Relaxed structures: I4/mmm SrGa4(101) on P63/mmc Mg(0001)

4 cells of SrGa4(101) on 12 of Mg(0001), with [11-1] along [11-20]; the film is strained by +2.0% and −0.9% in the plane and −0.1% along its normal. The learned potential PET-MAD placed the film on the substrate, for up to three pairs of terminations. DFT then relaxed up to 6 Å on each side of the interface, with the rest of the substrate held and the rest of the film rigid, and the same atoms of each slab alone.

The interface (48 Ga, 60 Mg and 12 Sr atoms), relaxed in r2SCAN+rVV10:
120
Lattice="-6.2835 0 0 0 -16.3251 0 0 0 38.4" pbc="T T F"
Mg -4.713 -15.418 7.586
Mg -1.571 -15.418 7.586
Mg -3.142 -12.697 7.586
Mg 0 -12.697 7.586
Mg -4.713 -9.976 7.586
Mg -1.571 -9.976 7.586
Mg -3.142 -7.255 7.586
Mg 0 -7.255 7.586
Mg -4.713 -4.534 7.586
Mg -1.571 -4.534 7.586
Mg -3.142 -1.814 7.586
Mg 0 -1.814 7.586
Mg -6.282 -14.512 10.202
Mg -3.14 -14.512 10.202
Mg -4.711 -11.791 10.202
Mg -1.57 -11.791 10.202
Mg -6.282 -9.07 10.202
Mg -3.14 -9.07 10.202
Mg -4.711 -6.35 10.202
Mg -1.57 -6.35 10.202
Mg -6.282 -3.629 10.202
Mg -3.14 -3.629 10.202
Mg -4.711 -0.908 10.202
Mg -1.57 -0.908 10.202
Mg -4.713 -15.418 12.799
Mg -1.571 -15.418 12.799
Mg -3.142 -12.697 12.799
Mg 0 -12.697 12.799
Mg -4.713 -9.976 12.799
Mg -1.571 -9.976 12.799
Mg -3.142 -7.256 12.799
Mg 0 -7.256 12.799
Mg -4.713 -4.535 12.799
Mg -1.571 -4.535 12.799
Mg -3.142 -1.814 12.799
Mg 0 -1.814 12.799
Mg -3.193 -9.047 15.309
Mg -3.157 -3.656 15.343
Mg -4.66 -0.935 15.301
Mg -6.202 -14.506 15.403
Mg -1.541 -11.805 15.351
Mg -1.632 -6.361 15.445
Mg -4.791 -6.345 15.354
Mg -0.069 -3.642 15.379
Mg -1.485 -0.848 15.359
Mg -3.036 -14.48 15.456
Mg -4.644 -11.764 15.538
Mg -0.008 -9.047 15.47
Mg -1.8 -9.995 17.742
Mg -4.562 -15.596 17.813
Mg -4.752 -4.527 17.798
Mg -2.901 -1.792 17.769
Mg -0.086 -12.691 17.944
Mg -3.394 -7.305 17.903
Mg -6.139 -1.895 17.866
Mg -0.149 -7.209 18.188
Mg -1.636 -4.529 18.18
Mg -1.4 -15.463 18.348
Mg -3.278 -12.851 18.291
Mg -4.893 -10.002 18.263
Ga -5.486 -14.508 20.036
Ga -4.121 -2.639 19.956
Ga -0.694 -10.68 20.072
Ga -2.126 -6.575 20.133
Ga -2.835 -9.113 20.202
Ga -6 -0.767 20.334
Ga -1.366 -13.164 20.374
Ga -4.311 -5.196 20.384
Ga -1.89 -1.805 21.094
Ga -3.412 -14.048 21.441
Ga -4.912 -9.938 21.374
Ga -0.115 -5.943 21.474
Ga -2.236 -4.319 21.833
Ga -3.897 -0.251 21.842
Ga -5.49 -12.444 21.888
Ga -0.733 -8.447 21.87
Sr -0.798 -15.386 22.92
Sr -2.343 -11.283 22.939
Sr -5.508 -3.105 22.888
Sr -3.847 -7.242 22.954
Ga -2.318 -1.918 23.867
Ga -3.91 -14.169 23.994
Ga -5.452 -10.091 23.968
Ga -0.742 -6.021 23.994
Ga -2.794 -4.423 24.426
Ga -5.951 -12.606 24.457
Ga -1.223 -8.539 24.451
Ga -4.362 -0.364 24.451
Ga -1.827 -13.467 25.446
Ga -3.398 -9.385 25.446
Ga -4.969 -5.304 25.446
Ga -0.257 -1.223 25.446
Ga -2.302 -15.974 25.953
Ga -3.873 -11.893 25.953
Ga -5.443 -7.812 25.953
Ga -0.731 -3.731 25.953
Sr -5.419 -14.768 27.016
Sr -0.706 -10.687 27.016
Sr -2.277 -6.606 27.016
Sr -3.848 -2.524 27.016
Ga -2.19 -13.544 28.027
Ga -3.761 -9.462 28.027
Ga -5.331 -5.381 28.027
Ga -0.619 -1.3 28.027
Ga -2.697 -16.07 28.533
Ga -4.268 -11.988 28.533
Ga -5.839 -7.907 28.533
Ga -1.127 -3.826 28.533
Ga -0.244 -12.87 29.644
Ga -1.815 -8.789 29.644
Ga -3.385 -4.707 29.644
Ga -4.956 -0.626 29.644
Ga -0.63 -15.353 30.301
Ga -2.201 -11.271 30.301
Ga -3.772 -7.19 30.301
Ga -5.343 -3.109 30.301
Sr -3.709 -14.144 30.846
Sr -5.28 -10.063 30.846
Sr -0.567 -5.982 30.846
Sr -2.138 -1.9 30.846

The strained slab of I4/mmm SrGa4(101) alone (48 Ga and 12 Sr atoms), relaxed in r2SCAN+rVV10:
60
Lattice="-6.2835 0 0 0 -16.3251 0 0 0 24" pbc="T T F"
Ga -5.424 -14.757 6.596
Ga -0.711 -10.676 6.596
Ga -2.283 -6.595 6.596
Ga -3.854 -2.514 6.597
Ga -1.043 -13.155 6.983
Ga -2.614 -9.074 6.982
Ga -4.185 -4.993 6.983
Ga -5.756 -0.911 6.982
Ga -3.281 -14.022 7.722
Ga -4.852 -9.941 7.722
Ga -0.139 -5.86 7.722
Ga -1.71 -1.778 7.722
Ga -5.326 -12.449 8.519
Ga -0.613 -8.368 8.519
Ga -2.184 -4.287 8.518
Ga -3.756 -0.206 8.519
Sr -0.728 -15.368 9.537
Sr -2.3 -11.286 9.537
Sr -3.87 -7.205 9.537
Sr -5.442 -3.124 9.537
Ga -3.85 -14.176 10.437
Ga -5.421 -10.095 10.437
Ga -0.708 -6.013 10.437
Ga -2.279 -1.932 10.437
Ga -5.878 -12.6 11.103
Ga -1.165 -8.518 11.103
Ga -2.736 -4.437 11.103
Ga -4.307 -0.356 11.103
Ga -1.806 -13.457 12.029
Ga -3.376 -9.376 12.029
Ga -4.947 -5.294 12.029
Ga -0.235 -1.213 12.029
Ga -2.28 -15.964 12.535
Ga -3.851 -11.883 12.535
Ga -5.421 -7.802 12.535
Ga -0.709 -3.721 12.535
Sr -5.397 -14.758 13.599
Sr -0.684 -10.677 13.599
Sr -2.255 -6.596 13.599
Sr -3.826 -2.514 13.599
Ga -2.168 -13.534 14.609
Ga -3.739 -9.452 14.609
Ga -5.309 -5.371 14.609
Ga -0.597 -1.29 14.609
Ga -2.675 -16.06 15.116
Ga -4.246 -11.978 15.116
Ga -5.817 -7.897 15.116
Ga -1.105 -3.816 15.116
Ga -0.222 -12.86 16.227
Ga -1.793 -8.779 16.227
Ga -3.364 -4.697 16.227
Ga -4.934 -0.616 16.227
Ga -0.608 -15.343 16.884
Ga -2.179 -11.261 16.884
Ga -3.75 -7.18 16.884
Ga -5.321 -3.099 16.884
Sr -3.687 -14.134 17.429
Sr -5.258 -10.053 17.429
Sr -0.545 -5.972 17.429
Sr -2.116 -1.891 17.429

The interface (48 Ga, 60 Mg and 12 Sr atoms), relaxed in r2SCAN+rVV10:
120
Lattice="-6.2835 0 0 0 -16.3251 0 0 0 38.4" pbc="T T F"
Mg -4.713 -15.418 7.577
Mg -1.571 -15.418 7.577
Mg -3.142 -12.697 7.577
Mg 0 -12.697 7.577
Mg -4.713 -9.976 7.577
Mg -1.571 -9.976 7.577
Mg -3.142 -7.255 7.577
Mg 0 -7.255 7.577
Mg -4.713 -4.534 7.577
Mg -1.571 -4.534 7.577
Mg -3.142 -1.814 7.577
Mg 0 -1.814 7.577
Mg -6.282 -14.512 10.194
Mg -3.14 -14.512 10.194
Mg -4.711 -11.791 10.194
Mg -1.57 -11.791 10.194
Mg -6.282 -9.07 10.194
Mg -3.14 -9.07 10.194
Mg -4.711 -6.35 10.194
Mg -1.57 -6.35 10.194
Mg -6.282 -3.629 10.194
Mg -3.14 -3.629 10.194
Mg -4.711 -0.908 10.194
Mg -1.57 -0.908 10.194
Mg -4.713 -15.418 12.791
Mg -1.571 -15.418 12.791
Mg -3.142 -12.697 12.791
Mg 0 -12.697 12.791
Mg -4.713 -9.976 12.791
Mg -1.571 -9.976 12.791
Mg -3.142 -7.256 12.791
Mg 0 -7.256 12.791
Mg -4.713 -4.535 12.791
Mg -1.571 -4.535 12.791
Mg -3.142 -1.814 12.791
Mg 0 -1.814 12.791
Mg -6.235 -14.531 15.306
Mg -3.06 -14.454 15.321
Mg -4.765 -6.309 15.342
Mg -4.791 -0.917 15.346
Mg -4.59 -11.776 15.399
Mg -1.44 -11.764 15.418
Mg -3.076 -9.109 15.364
Mg -1.581 -6.359 15.413
Mg -3.239 -3.638 15.383
Mg -0.107 -3.609 15.367
Mg -1.676 -0.913 15.357
Mg -6.174 -9.029 15.495
Mg -3.359 -7.316 17.741
Mg -4.4 -15.367 17.768
Mg -6.003 -12.896 17.842
Mg -1.413 -15.506 17.873
Mg -0.192 -1.814 17.884
Mg -1.488 -9.881 17.987
Mg -5.034 -4.526 17.985
Mg -1.818 -4.542 17.968
Mg -3.326 -1.833 17.953
Mg -2.815 -12.683 18.118
Mg -4.712 -10.162 18.152
Mg -0.109 -7.205 18.223
Ga -5.645 -16.124 19.93
Ga -0.607 -11.65 19.98
Ga -2.133 -7.896 20.034
Ga -3.431 -3.691 20.042
Ga -4.224 -6.242 20.188
Ga -1.26 -14.201 20.257
Ga -2.888 -10.432 20.318
Ga -5.661 -2.381 20.383
Sr -4.277 -13.212 21.346
Sr -2.413 -0.846 21.293
Sr -5.651 -9.023 21.422
Sr -0.866 -5.081 21.418
Ga -5.645 -16.036 22.492
Ga -0.963 -11.894 22.497
Ga -2.473 -7.876 22.54
Ga -4.016 -3.754 22.522
Ga -1.446 -14.412 22.872
Ga -3.038 -10.392 22.924
Ga -4.522 -6.278 22.87
Ga -6.122 -2.221 22.942
Ga -3.555 -15.351 23.942
Ga -5.135 -11.273 23.991
Ga -0.372 -7.182 23.994
Ga -1.943 -3.114 23.984
Ga -5.645 -13.793 24.413
Ga -0.927 -9.705 24.414
Ga -2.462 -5.63 24.416
Ga -4.023 -1.547 24.401
Sr -2.457 -12.556 25.477
Sr -4.028 -8.475 25.477
Sr -5.599 -4.393 25.477
Sr -0.886 -0.312 25.477
Ga -4.009 -15.394 26.513
Ga -5.58 -11.312 26.513
Ga -0.868 -7.231 26.513
Ga -2.438 -3.15 26.513
Ga -6.097 -13.814 27.02
Ga -1.384 -9.733 27.02
Ga -2.955 -5.652 27.02
Ga -4.526 -1.571 27.02
Ga -1.907 -14.775 28.112
Ga -3.478 -10.694 28.112
Ga -5.048 -6.613 28.112
Ga -0.336 -2.532 28.112
Ga -3.958 -13.207 28.351
Ga -5.529 -9.125 28.351
Ga -0.816 -5.044 28.351
Ga -2.387 -0.963 28.351
Sr -5.461 -15.806 29.689
Sr -0.748 -11.725 29.689
Sr -2.319 -7.643 29.689
Sr -3.89 -3.562 29.689
Ga -2.265 -14.341 30.751
Ga -3.836 -10.259 30.751
Ga -5.407 -6.178 30.751
Ga -0.694 -2.097 30.751
Ga -4.081 -12.691 30.863
Ga -5.652 -8.609 30.863
Ga -0.939 -4.528 30.863
Ga -2.51 -0.447 30.863

The strained slab of I4/mmm SrGa4(101) alone (48 Ga and 12 Sr atoms), relaxed in r2SCAN+rVV10:
60
Lattice="-6.2835 0 0 0 -16.3251 0 0 0 24" pbc="T T F"
Ga -0.685 -12.335 6.595
Ga -2.245 -8.25 6.591
Ga -3.826 -4.173 6.595
Ga -5.388 -0.088 6.591
Ga -0.906 -14.763 6.803
Ga -2.479 -10.677 6.806
Ga -4.047 -6.6 6.802
Ga -5.62 -2.515 6.806
Sr -4.043 -13.33 7.816
Sr -5.611 -9.248 7.818
Sr -0.902 -5.168 7.816
Sr -2.47 -1.086 7.818
Ga -5.628 -15.93 9.134
Ga -0.914 -11.848 9.135
Ga -2.486 -7.768 9.134
Ga -4.056 -3.686 9.135
Ga -1.359 -14.337 9.402
Ga -2.929 -10.257 9.404
Ga -4.501 -6.175 9.402
Ga -6.071 -2.094 9.404
Ga -3.446 -15.416 10.439
Ga -5.016 -11.336 10.44
Ga -0.304 -7.254 10.439
Ga -1.874 -3.173 10.44
Ga -5.507 -13.829 10.97
Ga -0.793 -9.747 10.971
Ga -2.365 -5.667 10.97
Ga -3.934 -1.585 10.971
Sr -2.407 -12.544 11.99
Sr -3.978 -8.462 11.99
Sr -5.548 -4.381 11.99
Sr -0.836 -0.3 11.99
Ga -3.959 -15.382 13.025
Ga -5.53 -11.3 13.025
Ga -0.817 -7.219 13.025
Ga -2.388 -3.138 13.025
Ga -6.047 -13.802 13.532
Ga -1.334 -9.721 13.532
Ga -2.905 -5.639 13.532
Ga -4.476 -1.558 13.532
Ga -1.856 -14.763 14.624
Ga -3.427 -10.682 14.624
Ga -4.998 -6.601 14.624
Ga -0.285 -2.519 14.624
Ga -3.908 -13.194 14.863
Ga -5.479 -9.113 14.863
Ga -0.766 -5.032 14.863
Ga -2.337 -0.951 14.863
Sr -5.41 -15.794 16.201
Sr -0.698 -11.712 16.201
Sr -2.268 -7.631 16.201
Sr -3.839 -3.55 16.201
Ga -2.215 -14.328 17.263
Ga -3.786 -10.247 17.263
Ga -5.356 -6.166 17.263
Ga -0.644 -2.085 17.263
Ga -4.031 -12.678 17.375
Ga -5.601 -8.597 17.375
Ga -0.889 -4.516 17.375
Ga -2.46 -0.435 17.375

The interface (48 Ga, 60 Mg and 12 Sr atoms), relaxed in r2SCAN+rVV10:
120
Lattice="-6.2835 0 0 0 -16.3251 0 0 0 38.4" pbc="T T F"
Mg -4.713 -15.418 7.189
Mg -1.571 -15.418 7.189
Mg -3.142 -12.697 7.189
Mg 0 -12.697 7.189
Mg -4.713 -9.976 7.189
Mg -1.571 -9.976 7.189
Mg -3.142 -7.255 7.189
Mg 0 -7.255 7.189
Mg -4.713 -4.534 7.189
Mg -1.571 -4.534 7.189
Mg -3.142 -1.814 7.189
Mg 0 -1.814 7.189
Mg -6.282 -14.512 9.806
Mg -3.14 -14.512 9.806
Mg -4.711 -11.791 9.806
Mg -1.57 -11.791 9.806
Mg -6.282 -9.07 9.806
Mg -3.14 -9.07 9.806
Mg -4.711 -6.35 9.806
Mg -1.57 -6.35 9.806
Mg -6.282 -3.629 9.806
Mg -3.14 -3.629 9.806
Mg -4.711 -0.908 9.806
Mg -1.57 -0.908 9.806
Mg -4.713 -15.418 12.403
Mg -1.571 -15.418 12.403
Mg -3.142 -12.697 12.403
Mg 0 -12.697 12.403
Mg -4.713 -9.976 12.403
Mg -1.571 -9.976 12.403
Mg -3.142 -7.256 12.403
Mg 0 -7.256 12.403
Mg -4.713 -4.535 12.403
Mg -1.571 -4.535 12.403
Mg -3.142 -1.814 12.403
Mg 0 -1.814 12.403
Mg -3.137 -14.504 14.873
Mg -4.703 -11.757 14.904
Mg -6.282 -9.106 14.943
Mg -1.58 -6.375 14.887
Mg -4.669 -6.316 15.036
Mg -6.234 -3.618 14.992
Mg -3.169 -3.601 15.012
Mg -1.541 -0.965 14.955
Mg -6.23 -14.458 15.089
Mg -3.131 -9.079 15.136
Mg -1.521 -11.779 15.152
Mg -4.684 -0.86 15.169
Mg -1.711 -15.471 17.299
Mg -3.354 -12.818 17.35
Mg -0.047 -7.297 17.317
Mg -1.55 -4.644 17.302
Mg -4.914 -10.12 17.573
Mg -0.004 -1.858 17.72
Mg -3.115 -7.292 17.846
Mg -3.141 -1.934 17.817
Mg -4.9 -15.401 17.996
Mg -1.721 -10.037 18.099
Mg -4.657 -4.633 18.174
Mg -0.457 -12.909 18.663
Sr -2.33 -16.04 20.449
Sr -5.582 -7.898 20.425
Sr -1.087 -3.824 20.432
Sr -3.825 -11.978 20.477
Ga -4.171 -2.603 20.509
Ga -5.454 -14.859 20.897
Ga -0.722 -10.793 20.887
Ga -2.441 -6.71 20.893
Ga -4.325 -5.022 21.555
Ga -5.829 -1.008 21.643
Ga -1.054 -13.242 21.698
Ga -2.64 -9.154 21.657
Ga -4.987 -10.044 22.625
Ga -0.349 -5.938 22.608
Ga -3.411 -14.14 22.668
Ga -1.877 -1.859 22.698
Ga -5.41 -12.55 23.298
Ga -0.719 -8.454 23.298
Ga -2.384 -4.364 23.273
Ga -3.887 -0.316 23.274
Sr -0.694 -15.436 24.248
Sr -2.267 -11.347 24.247
Sr -3.87 -7.249 24.221
Sr -5.431 -3.182 24.222
Ga -3.853 -14.23 25.273
Ga -5.423 -10.141 25.261
Ga -0.719 -6.058 25.255
Ga -2.291 -1.977 25.284
Ga -5.917 -12.66 25.828
Ga -1.205 -8.579 25.828
Ga -2.776 -4.497 25.828
Ga -4.346 -0.416 25.828
Ga -1.829 -13.524 26.76
Ga -3.4 -9.443 26.76
Ga -4.971 -5.362 26.76
Ga -0.258 -1.28 26.76
Ga -2.289 -16.024 27.431
Ga -3.86 -11.943 27.431
Ga -5.431 -7.861 27.431
Ga -0.718 -3.78 27.431
Sr -5.389 -14.819 28.324
Sr -0.677 -10.738 28.324
Sr -2.248 -6.657 28.324
Sr -3.819 -2.576 28.324
Ga -2.349 -13.666 29.329
Ga -3.92 -9.585 29.329
Ga -5.491 -5.503 29.329
Ga -0.778 -1.422 29.329
Ga -2.822 -16.171 30.155
Ga -4.393 -12.09 30.155
Ga -5.964 -8.009 30.155
Ga -1.251 -3.928 30.155
Ga -0.365 -12.956 30.882
Ga -1.936 -8.875 30.882
Ga -3.507 -4.793 30.882
Ga -5.078 -0.712 30.882
Ga -0.694 -15.42 31.285
Ga -2.264 -11.338 31.285
Ga -3.835 -7.257 31.285
Ga -5.406 -3.176 31.285

The strained slab of I4/mmm SrGa4(101) alone (48 Ga and 12 Sr atoms), relaxed in r2SCAN+rVV10:
60
Lattice="-6.2835 0 0 0 -16.3251 0 0 0 24" pbc="T T F"
Sr -2.354 -16.051 6.563
Sr -3.925 -11.97 6.563
Sr -5.497 -7.889 6.563
Sr -0.785 -3.808 6.563
Ga -5.419 -14.834 7.21
Ga -0.707 -10.752 7.21
Ga -2.277 -6.671 7.21
Ga -3.849 -2.59 7.21
Ga -1.078 -13.235 7.816
Ga -2.648 -9.154 7.816
Ga -4.219 -5.072 7.816
Ga -5.79 -0.991 7.816
Ga -3.336 -14.11 8.849
Ga -4.906 -10.029 8.849
Ga -0.194 -5.948 8.849
Ga -1.764 -1.866 8.849
Ga -5.388 -12.546 9.417
Ga -0.675 -8.465 9.417
Ga -2.246 -4.384 9.417
Ga -3.817 -0.303 9.417
Sr -0.657 -15.426 10.435
Sr -2.229 -11.345 10.435
Sr -3.799 -7.264 10.435
Sr -5.37 -3.182 10.435
Ga -3.775 -14.217 11.467
Ga -5.346 -10.136 11.467
Ga -0.633 -6.055 11.467
Ga -2.204 -1.974 11.467
Ga -5.824 -12.651 11.98
Ga -1.111 -8.569 11.98
Ga -2.682 -4.488 11.98
Ga -4.253 -0.407 11.98
Ga -1.735 -13.515 12.912
Ga -3.306 -9.434 12.912
Ga -4.877 -5.353 12.912
Ga -0.164 -1.271 12.912
Ga -2.195 -16.015 13.583
Ga -3.766 -11.934 13.583
Ga -5.337 -7.852 13.583
Ga -0.624 -3.771 13.583
Sr -5.296 -14.81 14.476
Sr -0.583 -10.729 14.476
Sr -2.154 -6.648 14.476
Sr -3.725 -2.566 14.476
Ga -2.255 -13.657 15.481
Ga -3.826 -9.575 15.481
Ga -5.397 -5.494 15.481
Ga -0.684 -1.413 15.481
Ga -2.729 -16.162 16.307
Ga -4.3 -12.081 16.307
Ga -5.87 -8 16.307
Ga -1.158 -3.918 16.307
Ga -0.272 -12.947 17.034
Ga -1.843 -8.866 17.034
Ga -3.414 -4.784 17.034
Ga -4.984 -0.703 17.034
Ga -0.6 -15.411 17.438
Ga -2.171 -11.329 17.438
Ga -3.742 -7.248 17.438
Ga -5.313 -3.167 17.438
